Relaxed crystal structures

ThNbGe (I4/mmm), relaxed in r2SCAN:
{"group": "I4/mmm", "cell": {"a": 4.096, "c": 16.254}, "sites": [["Th", "4e", 0, 0, 0.1755], ["Nb", "4c", 0, 0.5, 0], ["Ge", "4e", 0, 0, 0.3818]]}
